Relaxed structures: Cd3Ta on amorphous HfO2

The learned potential PET-MAD made the oxide and the electrode by melting and quenching. DFT then relaxed the atoms toward forces of 0.1 eV/Å.

A periodic stack of oxide and electrode (Cd44Hf42O84Ta14), relaxed in r2SCAN:
184
Lattice="10.5 0 0 0 10.5 0 0 0 27.3086" pbc="T T T"
O 8.85 2.889 0.143
Hf 3.943 5.617 0.096
O 10.447 9.903 0.111
Hf 5.404 0.09 0.214
O 7.037 9.216 0.686
Hf 6.928 6.979 0.786
O 1.196 2.163 1.05
O 0.24 7.636 1.191
O 5.605 5.613 1.448
O 3.429 4.233 1.606
O 0.591 4.639 1.642
O 4.49 9.501 1.604
O 3.219 6.807 1.658
O 1.875 9.939 1.778
O 8.886 0.498 1.878
O 6.096 1.03 2.051
O 8.505 6.275 2.071
Hf 10.421 9.439 2.195
Hf 1.962 3.305 2.598
Hf 10.421 6.226 2.587
O 6.503 7.729 2.692
Hf 3.185 8.569 2.719
Hf 7.034 9.674 2.729
Hf 4.45 5.361 3.095
O 8.843 8.591 3.193
O 2.925 1.67 3.42
Hf 4.92 1.472 3.614
Hf 9.13 1.671 3.604
O 1.109 7.79 3.564
O 5.189 3.476 3.656
O 0.313 2.921 3.824
O 0.099 0.156 3.876
O 4.172 7.238 4.031
O 2.647 4.693 4.09
Hf 7.833 6.92 4.061
O 5.464 10.032 4.088
O 7.995 3.172 4.202
O 6.279 5.651 4.414
O 9.513 5.678 4.38
O 7.969 0.209 4.485
O 2.635 9.681 4.542
Hf 1.613 1.031 5.038
Hf 6.31 3.724 5.408
O 6.821 8.065 5.422
O 5.72 1.713 5.526
Hf 9.64 3.934 5.55
Hf 1.47 8.325 5.554
O 9.856 1.765 5.737
Hf 4.959 7.045 5.825
O 9.958 8.257 5.877
O 2.49 2.526 6.034
Hf 6.147 10.049 6.048
Hf 9.384 10.205 6.003
Hf 2.607 4.51 6.171
O 4.731 4.929 6.229
O 2.771 6.848 6.222
O 0.998 10.206 6.427
O 0.67 4.699 6.472
O 7.924 4.246 6.559
O 4.783 8.797 6.76
O 7.809 10.174 7.122
Cd 9.998 7.547 8.301
Cd 2.868 2.027 8.648
Cd 8.053 5.284 8.592
Cd 2.574 7.246 8.565
Cd 3.879 4.598 9.348
Cd 5.034 0.443 9.366
Cd 0.159 2.044 9.671
Ta 0.885 5.224 10.039
Cd 6.851 8.872 10.131
Cd 9.59 9.719 10.481
Ta 9.011 6.704 10.804
Cd 7.544 1.244 10.887
Cd 6.314 5.042 10.954
Ta 1.169 7.667 10.96
Cd 9.1 3.764 11.143
Cd 1.773 0.175 11.197
Cd 4 8.631 11.423
Cd 1.724 3.014 11.992
Cd 3.445 5.712 11.974
Cd 4.673 2.8 12.423
Cd 6.453 7.672 12.647
Ta 0.758 5.64 12.842
Cd 7.449 2.828 13.236
Ta 9.327 8.155 13.232
Ta 8.492 5.645 13.333
Cd 10.088 0.608 13.422
Ta 1.53 8.608 13.484
Cd 7.167 10.277 13.705
Cd 2.749 0.983 13.923
Cd 5.496 5.312 13.97
Cd 10.218 3.51 14.434
Ta 2.795 3.956 14.534
Cd 4.557 9.217 14.477
Ta 2.959 6.571 14.902
Cd 5.318 1.868 15.244
Ta 0.234 6.742 15.209
Cd 7.525 7.347 15.514
Ta 8.332 1.526 15.747
Cd 7.511 4.289 15.803
Cd 9.728 9.387 15.982
Cd 0.803 1.535 16.072
Cd 2.131 9.318 16.203
Ta 6.862 10.07 16.738
Cd 4.689 4.847 16.784
Cd 1.261 4.425 16.858
Cd 5.061 7.729 16.932
Cd 3.314 2.522 17.358
Cd 2.393 6.89 17.761
Ta 6.643 2.092 17.939
Cd 4.267 10.429 18.004
Cd 9.45 3.206 18.09
Ta 8.86 0.435 18.41
Cd 8.134 7.957 18.367
Cd 7.235 5.151 18.544
Cd 10.14 5.953 18.61
Cd 1.362 1.01 18.855
Cd 0.529 8.717 18.877
O 5.888 2.194 19.822
Cd 3.918 8.185 19.75
O 8.501 0 20.405
Hf 4.162 2.755 20.74
Hf 6.572 0.513 20.787
O 0.199 5.293 20.921
O 5.799 9.239 21.039
O 2.968 4.388 21.136
O 7.683 6.926 21.087
O 4.89 6.752 21.248
Hf 1.053 3.537 21.326
O 2.426 1.906 21.372
Hf 10.151 0.014 21.515
O 4.733 1.07 21.855
O 10.264 2.009 21.925
O 1.571 9.877 21.851
O 5.383 3.915 22.035
Hf 9.254 6.178 21.981
O 9.957 8.387 22.246
Hf 6.357 7.767 22.267
O 7.214 1.421 22.514
O 8.565 4.357 22.451
Hf 4.079 5.515 22.516
Hf 3.069 0.442 22.717
Hf 1.409 8.147 22.982
Hf 7.012 3.359 23.077
O 2.343 6.391 23.068
O 1.092 3.619 23.307
O 7.171 9.399 23.391
O 9.811 0.186 23.529
O 3.207 9.064 23.612
O 8.047 6.99 23.693
O 10.468 6.233 23.778
O 5.057 7.032 23.828
Hf 10.175 2.18 24.051
O 3.547 4.389 24.219
Hf 9.026 8.803 24.239
O 2.696 1.443 24.349
Hf 6.83 0.562 24.512
O 5.644 2.332 24.601
Hf 1.562 5.128 24.642
O 8.227 2.217 24.696
O 7.183 4.581 24.691
O 0.635 8.674 24.688
O 10.035 3.981 25.185
Hf 8.883 5.8 25.198
Hf 4.155 8.159 25.265
Hf 3.81 2.782 25.416
O 5.331 9.869 25.551
O 8.324 10.184 25.576
O 2.713 6.65 25.898
O 0.241 1.561 26.035
O 9.194 7.68 25.982
O 2.176 3.84 26.277
Hf 7.021 3.509 26.355
O 0.362 5.789 26.417
O 2.505 9.155 26.492
Hf 0.788 7.814 26.563
O 5.069 3.978 26.668
O 6.85 1.377 26.755
O 5.232 7.16 26.761
O 7.76 5.42 26.931
O 3.728 1.264 27.029
Hf 8.937 0.854 27.087
Hf 0.271 3.645 27.132
Hf 1.846 0.422 27.26

A periodic stack of oxide and electrode (Cd44Hf42O84Ta14), relaxed in r2SCAN:
184
Lattice="10.5 0 0 0 10.5 0 0 0 26.5935" pbc="T T T"
O 0.642 0.431 0.108
Hf 5.152 2.659 0.318
O 9.107 7.455 0.32
O 6.559 8.283 0.268
Hf 7.226 10.177 0.317
O 4.383 0.683 0.477
O 6.946 1.63 0.798
O 0.777 5.233 0.922
Hf 2.342 6.773 0.923
O 3.639 8.438 1.152
O 8.928 9.963 1.363
O 3.666 2.731 1.703
O 9.492 2.667 1.817
O 6.702 6.203 1.85
Hf 10.454 0.806 1.94
Hf 5.358 7.787 1.913
O 5.866 3.617 2.04
O 3.897 5.973 2.012
O 2.148 0.074 2.09
O 1.218 7.794 2.208
O 5.967 9.791 2.175
Hf 9.641 8.016 2.251
Hf 4.076 0.815 2.572
O 9.265 5.992 2.624
Hf 7.404 2.473 2.748
Hf 10.352 4.329 2.675
Hf 4.037 4.248 3.087
O 1.872 4.394 3.183
O 7.99 8.113 3.331
O 10.432 9.786 3.32
O 8.407 0.894 3.671
O 5.895 1.298 3.663
O 0.58 1.795 3.773
O 8.227 4.032 3.792
Hf 7.443 6.023 3.812
Hf 1.797 9.054 3.76
O 5.664 7.814 3.975
Hf 6.979 9.859 4.047
O 3.493 2.213 4.121
O 3.624 10.015 4.137
O 5.588 4.949 4.318
O 0.256 7.421 4.377
O 2.896 7.503 4.607
O 0.17 4.47 4.908
Hf 1.75 2.9 5.003
Hf 9.903 0.545 5.135
Hf 1.574 6.032 5.088
O 3.098 4.579 5.347
O 8.568 9.526 5.438
O 8.543 6.314 5.545
Hf 4.502 8.199 5.653
O 0.863 9.549 5.69
O 5.804 9.916 5.708
Hf 4.12 0.925 5.804
O 9.492 2.276 5.988
O 2.13 1.37 6.182
Hf 8.954 4.198 6.244
Hf 9.727 7.974 6.162
Hf 5.139 4.549 6.303
O 7.049 4.127 6.468
O 4.711 2.585 6.593
O 4.91 6.581 6.607
O 0.923 6.669 6.806
O 3.442 9.609 6.775
Ta 1.591 9.866 7.671
Cd 7.06 9.387 7.764
Cd 10.067 1.493 8.312
Cd 0.73 4.236 8.495
Cd 8.598 6.398 8.743
Ta 1.055 7.436 8.683
Ta 9.591 9.159 9.012
Cd 2.504 1.838 9.224
Cd 8.463 3.621 9.549
Cd 6.013 5.321 9.499
Cd 4.803 10.441 9.499
Cd 3.231 4.94 9.629
Cd 7.503 0.95 9.696
Cd 3.541 8.009 10.08
Cd 5.182 2.7 10.4
Cd 6.781 7.898 10.438
Cd 1.187 9.466 11.057
Cd 9.781 7.376 11.337
Cd 10.059 1.559 11.46
Cd 2.21 3.371 11.87
Cd 1.915 6.314 11.949
Cd 8.225 9.839 11.896
Cd 9.83 4.501 11.97
Cd 6.89 4.305 12.157
Cd 4.768 6.34 12.311
Cd 5.063 9.302 12.333
Cd 2.08 0.78 13.081
Cd 6.283 1.564 13.102
Ta 7.585 7.065 13.318
Ta 2.353 8.501 13.96
Ta 10.366 6.414 14.115
Ta 10.071 9.014 14.074
Cd 9.261 1.308 14.385
Cd 0.777 3.484 14.544
Cd 8.375 4.283 14.71
Ta 7.216 9.659 14.734
Cd 3.744 2.723 14.797
Cd 5.622 4.965 14.907
Ta 5.06 7.838 14.907
Ta 4.422 10.33 14.953
Cd 2.792 5.717 15.137
Cd 1.376 0.367 15.845
Ta 8.047 7.268 15.864
Cd 6.577 1.776 16.108
Ta 0.892 7.814 16.181
Cd 9.179 9.776 16.917
Ta 3.435 8.741 16.994
Cd 9.404 2.386 17.103
Cd 10.109 5.286 17.081
Cd 7.202 4.438 17.347
Ta 6.094 9.384 17.337
Cd 3.835 1.093 17.496
Cd 1.785 3.21 17.46
Cd 5.263 6.551 17.604
Cd 4.611 3.809 18.38
Cd 2.121 6.328 18.456
Cd 8.05 7.105 18.672
Cd 1.048 9.366 18.671
O 6.526 9.868 19.442
O 8.887 1.914 19.621
O 1.622 1.817 20.052
Hf 8.359 4.08 20.07
O 5.288 1.831 20.372
Hf 7.219 1.028 20.464
Hf 3.391 1.1 20.497
O 4.508 7.239 20.539
O 4.693 4.511 20.717
O 1.941 5.398 20.72
O 7.62 5.824 20.696
O 0.319 10.056 20.754
Hf 5.397 8.93 20.937
O 10.125 3.805 20.981
Hf 10.441 1.62 21.051
O 3.671 9.797 21.122
O 7.234 3.053 21.286
O 9.801 6.931 21.44
Hf 3.622 5.927 21.628
O 8.71 0.772 21.966
Hf 5.292 3.182 22.022
Hf 0.424 5.343 22.029
O 6.34 0.018 22.05
Hf 0.166 8.658 22.095
O 3.59 1.95 22.326
O 1.753 7.369 22.412
Hf 7.888 6.661 22.519
O 6.2 7.944 22.628
O 0.79 1.74 22.932
O 3.778 4.267 23.086
O 8.956 5.007 23.146
O 8.859 8.511 23.055
O 6.294 4.978 23.335
Hf 7.497 0.624 23.632
O 1.309 4.486 23.593
O 4.057 6.795 23.611
O 6.374 2.309 23.759
Hf 2.461 2.704 23.886
O 0.605 9.371 23.991
Hf 7.784 3.817 24.32
O 8.858 2.107 24.373
Hf 2.245 7.597 24.393
O 0.218 6.707 24.507
Hf 5.563 8.179 24.61
Hf 4.665 5.046 24.74
O 7.672 7.167 24.726
Hf 0.126 1.03 24.802
O 2.342 0.906 24.915
Hf 9.52 8.26 25.038
O 3.703 8.96 24.984
O 6.341 10.046 24.962
O 8.833 10.243 25.269
O 0.767 2.905 25.424
O 3.859 3.294 25.452
Hf 0.416 4.856 25.54
O 2.574 5.915 25.622
O 6.345 4.221 25.89
O 8.868 4.799 25.857
O 5.365 6.556 25.872
O 1.518 8.308 26.231
Hf 7.392 6.183 26.543
Hf 2.644 10.118 26.467

A periodic stack of oxide and electrode (Cd44Hf42O84Ta14), relaxed in r2SCAN:
184
Lattice="10.5 0 0 0 10.5 0 0 0 27.0638" pbc="T T T"
O 1.15 0.986 0.083
Hf 5.389 4.099 0.117
Hf 1.649 4.129 0.219
O 6.593 0.803 0.256
Hf 2.611 10.138 0.619
Hf 6.208 9.405 0.911
O 7.251 5.095 1.012
O 8.499 2.31 1.15
O 0.162 3.431 1.297
O 1.994 5.916 1.319
O 9.672 6.195 1.296
O 4.252 0.363 1.438
Hf 10.154 0.901 1.4
O 7.383 7.732 1.369
O 4.691 5.86 1.469
O 5.44 2.893 1.686
O 2.933 3.559 1.749
O 2.643 8.466 1.85
O 10.305 9.324 2.025
Hf 8.984 4.313 2.083
Hf 0.671 7.436 2.146
Hf 6.842 1.581 2.224
O 1.772 0.778 2.393
O 7.561 10.197 2.375
O 5.273 8.482 2.514
Hf 6.296 6.643 2.599
Hf 3.744 1.933 2.73
Hf 3.222 5.199 3.093
O 9.739 0.984 3.444
O 7.809 2.84 3.509
O 7.37 5.223 3.592
O 5.404 1.048 3.733
O 9.974 4.856 3.733
O 2.062 6.915 3.672
Hf 3.735 8.338 3.8
Hf 8.86 9.347 3.767
O 10.122 7.561 3.896
O 4.573 3.701 4.016
O 4.687 6.441 4.044
O 7.639 7.764 4.059
Hf 1.114 0.642 4.372
O 2.74 1.838 4.494
O 2.104 4.394 4.551
O 2.285 9.493 4.556
Hf 8.713 6.195 4.897
O 7.783 0.114 5.136
Hf 8.647 1.995 5.117
Hf 6.423 4.185 5.205
O 10.38 9.646 5.217
O 5.086 8.954 5.323
O 0.136 2.185 5.499
Hf 1.135 7.919 5.516
Hf 5.751 0.409 5.602
Hf 0.432 4.242 5.66
O 8.709 4.081 5.764
O 6.764 2.341 5.935
Hf 3.432 3.248 5.89
O 6.914 6.067 5.988
O 3.049 7.353 5.967
O 10.493 6.247 6.073
O 4.775 4.751 6.343
Hf 4.968 6.914 6.301
O 4.338 1.53 6.505
O 1.843 3.7 7.001
Cd 0.848 9.706 8.079
Cd 3.61 0.26 8.394
Cd 6.176 8.857 8.573
Cd 1.39 2.123 8.835
Cd 4.165 6.905 9.168
Cd 8.993 8.507 9.428
Cd 9.303 0.895 9.477
Cd 6.335 1.146 9.454
Cd 7.889 3.404 10.129
Cd 2.531 4.649 10.099
Cd 1.276 7.534 10.235
Cd 9.339 5.894 10.417
Cd 6.673 6.939 10.904
Cd 3.547 9.449 10.99
Cd 0.168 3.281 11.147
Cd 5.493 4.362 11.263
Cd 10.161 9.893 11.797
Cd 6.814 9.666 11.868
Cd 4.856 1.514 12.015
Ta 3.573 6.665 12.001
Cd 1.956 1.133 12.348
Cd 8.275 1.659 12.459
Cd 0.665 5.864 12.789
Ta 8.265 4.605 12.886
Ta 3.114 3.943 13.001
Cd 8.57 7.606 13.168
Cd 1.811 8.797 13.363
Ta 5.848 6.193 13.655
Cd 0.484 3.067 13.911
Ta 5.752 3.562 14.039
Cd 4.72 8.848 14.002
Cd 6.54 0.647 14.647
Ta 3.013 6.215 14.55
Cd 9.61 10.434 14.616
Cd 3.699 1.15 14.749
Ta 8.358 2.901 15.12
Cd 0.134 7.532 15.331
Ta 7.995 5.544 15.373
Cd 7.148 8.301 15.666
Ta 3.027 3.733 15.833
Cd 0.171 4.795 16.171
Ta 5.122 5.671 16.333
Cd 2.776 8.813 16.299
Cd 0.523 1.829 16.476
Ta 6.034 3.144 16.699
Cd 5.409 10.114 17.105
Cd 8.362 0.401 17.22
Cd 2.27 6.192 17.513
Cd 3.26 1.395 17.695
Cd 9.124 7.986 17.8
Cd 8.822 3.296 18.117
Cd 0.695 9.939 18.185
Cd 7.295 5.698 18.304
Cd 4.793 7.598 18.42
Ta 4.168 4.136 18.511
Ta 1.508 3.583 18.675
Cd 6.282 1.691 19.036
Ta 10.33 5.642 19.134
O 4.569 4.426 20.523
O 1.142 6.774 20.518
O 1.206 10.118 20.619
O 1.593 3.017 20.675
O 4.542 8.151 20.653
O 9.964 4.97 21.049
O 7.06 6.442 20.957
O 6.955 2.686 21.134
Hf 8.03 4.638 21.442
Hf 1.556 4.973 21.377
Hf 4.973 6.306 21.439
O 4.221 1.067 21.546
Hf 1.099 1.307 21.613
Hf 0.975 8.395 21.617
O 9.527 8.57 21.753
O 6.824 10.014 21.826
Hf 5.022 2.918 21.885
Hf 4.683 9.661 22.034
O 9.712 1.29 22.052
Hf 7.684 8.115 22.063
O 3.205 5.812 22.42
Hf 7.78 1.379 22.6
O 2.719 9.134 22.595
O 6.059 4.801 22.691
O 5.582 7.655 22.891
O 8.572 6 23.126
O 8.273 3.375 23.16
O 1.954 1.421 23.382
O 1.011 4.761 23.369
O 5.876 1.896 23.5
O 3.775 3.394 23.493
O 0.899 7.604 23.592
O 7.69 8.473 23.981
O 4.8 9.882 24.125
Hf 7.343 4.748 24.353
Hf 2.83 4.995 24.36
O 8.054 0.633 24.483
Hf 10.296 6.084 24.454
Hf 4.11 1.608 24.584
Hf 2.26 8.893 24.57
O 0.394 9.997 24.641
O 3.557 7.189 24.905
Hf 5.731 8.162 24.889
Hf 0.926 1.47 25.167
Hf 9.019 9.43 25.236
O 2.861 0.182 25.585
O 9.803 2.445 25.588
O 2.09 3.118 25.555
O 8.918 5.173 25.628
O 6.433 6.251 25.561
O 1.332 5.63 25.795
O 9.644 7.595 25.802
O 6.894 3.484 25.883
Hf 8.009 1.806 26.162
O 4.61 2.493 26.176
O 3.747 5.03 26.319
O 7.209 8.752 26.274
O 1.909 8.415 26.582
O 4.707 8.489 26.827
O 9.158 0.096 26.881
Hf 8.15 6.673 26.883
Hf 3.318 6.981 27.049

A periodic stack of oxide and electrode (Cd44Hf42O84Ta14), relaxed in r2SCAN:
184
Lattice="10.5 0 0 0 10.5 0 0 0 26.8547" pbc="T T T"
O 8.96 8.672 0.03
Hf 5.447 4.874 0.072
O 4.846 0.967 0.159
Hf 3.319 7.548 0.318
Hf 3.214 2.467 0.441
Hf 7.262 7.555 0.508
O 1.279 1.796 0.759
O 7.22 0.155 0.928
O 9.072 6.393 0.987
O 8.97 3.235 1.111
O 5.3 8.228 1.093
O 2.971 9.5 1.074
O 1.522 6.95 1.281
O 4.103 5.93 1.365
Hf 6.996 2.212 1.544
O 5.071 3.311 1.627
O 6.693 5.743 1.56
Hf 4.963 10.188 1.68
O 0.594 9.886 1.804
Hf 9.065 9.87 1.942
O 2.544 3.879 2.06
O 3.365 1.345 2.293
Hf 8.652 4.919 2.259
O 7.657 8.372 2.389
Hf 1.926 5.714 2.782
O 5.879 1.085 2.941
O 8.662 0.985 2.969
O 7.418 3.44 3.072
O 0.001 4.642 3.097
Hf 2.046 10.495 3.09
Hf 5.411 6.046 3.156
Hf 3.855 3.054 3.461
O 4.15 9.757 3.559
O 3.516 6.66 3.66
O 7.664 5.826 3.941
O 9.543 9.064 3.907
O 1.09 1.513 3.983
O 5.269 4.385 4.263
O 5.726 7.574 4.43
Hf 7.742 7.944 4.374
Hf 0.45 3.3 4.534
O 1.108 6.673 4.516
O 2.357 4.243 4.598
O 1.946 9.23 4.724
Hf 5.404 0.487 4.913
Hf 8.699 0.695 4.966
O 4.019 1.881 5.023
O 7.199 9.807 4.99
O 9.114 2.764 5.078
Hf 7.159 3.727 5.099
Hf 3.827 8.27 5.063
O 6.881 1.781 5.524
Hf 0.196 8.537 5.564
O 8.917 7.385 5.918
Hf 1.967 5.744 6.08
O 4.66 9.644 6.217
O 9.983 10.268 6.19
O 0.244 4.516 6.258
O 3.47 6.951 6.5
O 7.808 4.767 6.7
O 0.682 7.087 7.046
Hf 9.487 5.85 7.124
Cd 4.507 3.597 7.62
Cd 5.234 9.575 8.539
Cd 1.937 3.319 8.744
Ta 7.054 4.71 8.694
Cd 4.359 6.399 8.658
Cd 7.376 7.564 8.742
Cd 6.564 1.876 8.755
Cd 9.82 4.013 9.592
Cd 8.065 10.186 9.562
Cd 3.287 0.958 9.945
Cd 1.485 5.961 10.162
Cd 3.164 8.388 10.402
Cd 4.827 3.659 10.651
Cd 10.316 9.026 10.938
Cd 6.085 6.318 10.965
Cd 0.521 1.719 11.197
Cd 7.602 3.399 11.27
Cd 9.183 6.129 11.631
Cd 5.168 0.072 12.272
Cd 8.524 0.67 12.465
Cd 3.165 2.405 12.573
Ta 2.088 9.987 12.569
Cd 7.268 8.432 12.659
Ta 1.271 7.234 12.793
Cd 0.862 4.187 12.952
Cd 3.778 5.154 12.983
Cd 4.342 7.907 13.368
Ta 6.792 5.596 13.582
Cd 8.583 3.167 13.908
Cd 9.785 9.097 14.005
Ta 0.882 1.232 14.224
Ta 9.56 6.129 14.464
Cd 5.564 3.003 14.646
Ta 3.565 0.428 14.758
Cd 6.743 0.238 14.899
Ta 1.922 8.76 15.104
Cd 1.981 5.74 15.24
Cd 7.409 7.829 15.641
Ta 4.998 5.851 15.75
Cd 2.973 3.17 15.969
Ta 7.575 4.976 16.036
Cd 10.357 3.173 16.093
Cd 4.78 8.715 16.164
Ta 1.712 0.543 16.698
Cd 9.32 10.205 16.695
Cd 7.539 2.053 17.198
Cd 10.489 5.737 17.345
Cd 4.778 1.044 17.413
Cd 5.29 3.929 17.85
Cd 2.924 6.276 17.908
Cd 0.894 8.451 17.877
Cd 8.588 7.602 18.212
Ta 5.732 6.973 18.445
Cd 8.251 4.619 18.722
Ta 3.845 8.972 18.802
Ta 6.446 9.579 18.759
Cd 0.818 3.376 18.873
Cd 2.716 1.292 19.285
O 9.048 1.813 19.473
O 0.334 9.22 20.046
Hf 10.428 0.599 20.293
O 5.833 6.357 20.483
O 6.473 9.771 20.722
Hf 7.533 2.1 20.812
O 7.547 4.079 20.808
O 3.728 8.737 20.804
O 1.786 6.398 20.923
O 5.582 1.762 21.103
Hf 3.88 6.644 21.066
O 3.467 4.582 21.224
Hf 0.124 7.561 21.164
O 8.576 7.852 21.335
O 8.758 0.4 21.532
O 3.125 1.4 21.547
Hf 7.691 5.918 21.734
Hf 4.538 10.405 21.705
Hf 1.367 4.515 21.768
O 9.822 5.702 21.83
O 0.681 0.907 22.157
Hf 4.391 3.045 22.161
Hf 7.59 9.244 22.389
O 10.434 3.358 22.727
O 7.696 2.204 22.821
O 0.768 8.352 22.764
O 6.804 7.321 22.996
O 3.856 7.04 23.121
Hf 9.599 1.505 23.307
O 2.598 3.307 23.286
O 5.702 9.623 23.278
O 3.009 9.851 23.323
Hf 2.229 1.221 23.54
O 5.414 4.04 23.5
O 7.859 4.881 23.509
O 1.373 5.522 23.528
O 4.442 1.443 23.599
O 8.696 10.124 23.935
Hf 9.783 4.992 24.038
Hf 2.201 8.048 24.032
Hf 6.951 3.144 24.488
Hf 5.536 7.419 24.543
O 9.662 6.908 24.63
O 0.541 1.236 24.807
O 9.038 2.884 24.899
Hf 2.82 4.766 24.888
Hf 4.803 0.125 25.065
O 6.66 1.138 25.113
O 3.967 8.624 25.398
O 2.847 0.832 25.619
O 4.332 6.064 25.605
O 2.016 6.574 25.674
O 1.076 8.785 25.671
O 6.567 8.883 25.68
Hf 8.031 10.308 25.818
O 4.227 3.576 25.92
O 6.696 6.286 25.877
O 10.24 4.894 26.038
O 1.8 3.58 26.059
Hf 10.463 6.975 26.392
Hf 10.343 2.868 26.528
O 6.83 3.42 26.544
Hf 1.165 0.005 26.667
O 9.618 0.657 26.838

A periodic stack of oxide and electrode (Cd44Hf42O84Ta14), relaxed in r2SCAN:
184
Lattice="10.5 0 0 0 10.5 0 0 0 27.4392" pbc="T T T"
Hf 5.987 3.894 0.021
Hf 1.144 1.269 0.19
O 9.736 2.033 0.629
O 7.913 5.148 0.58
Hf 10.492 8.45 0.551
Hf 7.829 1.131 0.705
O 5.857 1.996 0.914
O 1.456 9.889 0.999
O 0.101 4.575 1.246
O 9.177 9.86 1.226
O 1.533 7.469 1.527
O 6.929 7.241 1.694
O 4.114 9.285 1.713
O 6.783 10.114 1.759
O 5.727 4.548 1.935
O 2.503 5.176 1.871
O 9.618 7.285 2.008
O 1.357 2.102 2.054
O 7.916 2.805 2.167
Hf 9.957 3.015 2.599
Hf 8.173 8.652 2.647
Hf 7.491 5.387 2.672
Hf 0.852 5.876 2.744
Hf 2.374 8.908 2.742
O 4.139 1.225 2.898
Hf 5.725 2.728 2.925
Hf 5.38 10.131 3.212
O 9.376 4.865 3.438
O 1.608 0 3.702
Hf 2.453 2.089 3.702
O 1.199 3.851 3.914
O 6.49 1.25 4.094
O 9.495 1.746 4.056
O 1.505 7.487 4.093
O 4.142 3.321 4.17
O 7.821 6.721 4.182
O 3.994 8.936 4.229
O 6.757 9.027 4.193
O 9.37 9.299 4.172
O 6.849 3.989 4.319
Hf 0.035 0.275 4.994
O 5.022 6.033 5.419
O 1.437 1.815 5.484
Hf 7.761 2.245 5.456
Hf 8.849 5.617 5.545
O 0.422 5.662 5.726
Hf 4.864 4.122 5.841
Hf 4.639 7.862 5.817
Hf 7.981 8.986 5.84
O 9.277 3.581 5.979
O 8.536 0.418 6.142
Hf 1.067 3.76 6.056
Hf 1.05 7.603 6.089
O 9.311 7.5 6.262
O 0.634 9.53 6.448
O 2.974 4.063 6.505
O 6.172 2.722 6.569
O 2.918 7.683 6.739
O 6.231 8.613 6.753
Cd 7.332 5.41 8.274
Cd 0.512 9.916 8.681
Cd 1.694 2.443 8.843
Cd 9.831 4.099 8.808
Cd 6.523 2.738 9.084
Cd 7.477 8.174 9.056
Cd 10.101 7.01 9.21
Cd 2.388 6.464 9.472
Cd 4.907 8.174 10.139
Cd 3.95 1.096 10.266
Cd 5.217 5.123 10.265
Cd 6.639 0.086 10.399
Cd 8.998 1.871 10.372
Ta 9.299 9.353 11.047
Ta 1.182 0.753 11.124
Cd 8.103 6.284 11.336
Cd 2.75 3.888 11.458
Ta 1.422 8.577 11.454
Ta 3.515 6.751 12.138
Cd 0.481 5.715 12.152
Ta 3.845 9.362 12.54
Cd 5.923 1.55 12.666
Cd 8.083 3.594 12.652
Ta 6.782 8.692 12.76
Ta 8.664 0.584 13.011
Ta 0.375 2.56 12.988
Cd 3.196 1.725 13.26
Cd 6.068 5.533 13.295
Ta 9.42 8.065 13.372
Ta 0.778 10.445 13.637
Ta 1.673 7.686 14.114
Cd 3.058 4.951 14.5
Ta 4.581 7.685 14.543
Cd 0.169 4.9 14.935
Cd 6.006 10.373 14.962
Cd 5.161 2.985 15.054
Cd 7.401 7.387 15.429
Cd 9.473 2.12 15.507
Cd 3.042 9.944 15.455
Cd 7.79 4.411 15.595
Cd 9.078 9.874 15.683
Cd 1.827 2.039 15.876
Ta 5.321 5.676 16.435
Cd 10.159 7.319 16.376
Cd 2.656 7.051 16.852
Cd 5.412 8.562 17.287
Cd 4.399 0.937 17.351
Cd 3.153 4.074 17.377
Cd 5.956 3.243 17.939
Cd 1.47 9.456 17.86
Cd 8.819 3.196 18.198
Ta 7.464 5.798 18.272
Cd 8.228 8.584 18.29
Cd 9.818 0.592 18.501
Cd 10.49 5.571 18.532
Cd 6.97 0.635 18.658
Cd 1.138 2.83 18.8
Cd 4.624 6.351 19.152
O 6.866 5.385 19.987
O 2.648 2.005 20.662
O 0.224 6.38 20.809
Hf 1.751 0.296 21.165
O 1.906 8.697 21.223
O 9.123 3.958 21.327
O 5.047 7.396 21.262
O 10.238 10.214 21.311
O 7.347 1.73 21.362
Hf 7.183 3.908 21.415
O 8.49 8.223 21.354
O 5.146 3.114 21.547
O 6.443 9.802 21.53
O 3.822 10.363 21.483
Hf 10.461 8.124 21.638
Hf 0.349 4.636 21.739
Hf 8.328 0.03 22.021
Hf 5.483 1.04 22.067
O 2.543 4.978 22.092
Hf 3.735 8.485 22.134
Hf 3.215 3.092 22.208
Hf 6.796 7.831 22.381
O 1.016 2.756 22.485
O 7.059 5.802 22.534
O 1.593 0.177 23.253
O 9.224 1.132 23.547
O 4.077 1.696 23.481
O 7.374 3.545 23.455
O 0.395 5.549 23.607
O 0.046 8.181 23.645
O 7.95 9.165 23.596
O 6.641 0.803 23.724
O 5.045 8.85 23.714
O 2.728 7.638 23.792
O 4.557 5.73 23.976
Hf 0.459 1.803 24.147
Hf 2.43 5.49 24.083
O 2.665 3.509 24.44
Hf 6.525 5.182 24.382
O 6.632 7.31 24.68
Hf 1.532 9.217 24.741
Hf 7.789 2.15 24.834
Hf 6.653 9.655 25.041
Hf 9.896 6.764 25.124
O 9.676 2.987 25.159
O 5.809 3.273 25.337
Hf 4.479 7.348 25.291
Hf 4.06 2.282 25.486
O 8.33 5.453 25.497
O 0.779 0.421 25.713
O 5.194 0.531 25.825
O 3.212 8.979 25.938
O 2.953 6.114 26.022
O 0.693 8.072 26.109
O 7.816 0.402 26.186
O 0.369 5.527 26.318
O 5.696 5.753 26.439
O 8.821 7.871 26.608
O 5.703 8.538 26.671
O 7.735 2.912 26.797
O 1.212 3.128 26.793
Hf 9.569 4.025 26.937
O 3.094 1.177 27.008
O 3.941 3.706 27.086
Hf 7.19 6.918 27.164
Hf 4.208 10.025 27.263
Hf 2.215 4.78 27.425
